Relaxed structures: Im-3m Mo(110) on Pm-3m TmMg(110)

6 cells of Mo(110) on 2 of TmMg(110), with [1-1-1] along [1-10]; the film is strained by −3.1% and −3.1% in the plane and +2.2% along its normal. The learned potential PET-MAD placed the film on the substrate, for up to three pairs of terminations. DFT then relaxed up to 6 Å on each side of the interface, with the rest of the substrate held and the rest of the film rigid, and the same atoms of each slab alone.

The interface (Mg10Mo36Tm10), relaxed in r2SCAN+rVV10:
56
Lattice="0 5.2836 0 -7.4722 0 0 0 0 38.4" pbc="T T F"
Mg -5.606 2.632 6.823
Mg -1.869 2.632 6.823
Tm -3.737 5.273 6.974
Tm -0.001 5.273 6.974
Tm -3.741 2.64 9.517
Tm -0.005 2.64 9.517
Mg -5.604 0 9.599
Mg -1.868 0 9.599
Tm -3.736 0 12.255
Tm 0 0 12.255
Mg -5.604 2.642 12.255
Mg -1.868 2.642 12.255
Tm -7.471 2.632 14.894
Tm -3.735 2.633 14.924
Mg -5.607 5.276 14.938
Mg -1.861 5.274 14.942
Mg -5.54 2.549 17.616
Mg -1.923 2.661 17.614
Tm -3.737 5.245 17.636
Tm -7.463 5.249 17.652
Mo -3.712 2.611 20.11
Mo -6.165 0.886 20.181
Mo -1.21 1.665 20.202
Mo -6.208 3.555 20.206
Mo -1.255 4.33 20.183
Mo -3.708 5.255 20.384
Mo -2.46 0.861 22.489
Mo -4.97 1.743 22.487
Mo -7.445 2.61 22.489
Mo -2.447 3.478 22.486
Mo -4.958 4.359 22.49
Mo -7.445 5.252 22.491
Mo -6.199 0.847 24.763
Mo -1.216 1.731 24.771
Mo -3.709 2.61 24.768
Mo -6.202 3.489 24.77
Mo -1.218 4.372 24.764
Mo -3.709 5.252 24.768
Mo -2.464 0.848 27.041
Mo -4.954 1.728 27.041
Mo -7.445 2.609 27.041
Mo -2.464 3.489 27.041
Mo -4.954 4.37 27.041
Mo -7.445 5.251 27.041
Mo -6.199 0.848 29.311
Mo -1.217 1.729 29.311
Mo -3.708 2.61 29.311
Mo -6.199 3.49 29.311
Mo -1.217 4.371 29.311
Mo -3.708 5.251 29.311
Mo -2.465 0.846 31.522
Mo -4.956 1.727 31.522
Mo -7.446 2.607 31.522
Mo -2.465 3.488 31.522
Mo -4.956 4.369 31.522
Mo -7.446 5.249 31.522

The strained slab of Im-3m Mo(110) alone (Mo36), relaxed in r2SCAN+rVV10:
36
Lattice="0 5.2836 0 -7.4722 0 0 0 0 25.6" pbc="T T F"
Mo -6.204 0.838 7.154
Mo -1.223 1.718 7.154
Mo -3.713 2.598 7.154
Mo -6.204 3.479 7.154
Mo -1.222 4.36 7.155
Mo -3.713 5.242 7.154
Mo -2.466 0.84 9.364
Mo -4.956 1.72 9.364
Mo -7.446 2.601 9.364
Mo -2.465 3.481 9.364
Mo -4.956 4.362 9.364
Mo -7.447 5.243 9.365
Mo -6.198 0.841 11.645
Mo -1.217 1.722 11.645
Mo -3.707 2.602 11.645
Mo -6.198 3.483 11.645
Mo -1.217 4.363 11.645
Mo -3.707 5.244 11.645
Mo -2.462 0.841 13.931
Mo -4.953 1.722 13.931
Mo -7.443 2.602 13.931
Mo -2.462 3.483 13.931
Mo -4.953 4.364 13.931
Mo -7.443 5.244 13.931
Mo -6.197 0.842 16.2
Mo -1.216 1.723 16.2
Mo -3.706 2.603 16.2
Mo -6.197 3.484 16.2
Mo -1.216 4.364 16.2
Mo -3.706 5.245 16.2
Mo -2.463 0.84 18.411
Mo -4.954 1.72 18.411
Mo -7.445 2.601 18.411
Mo -2.463 3.482 18.411
Mo -4.954 4.362 18.411
Mo -7.445 5.243 18.411
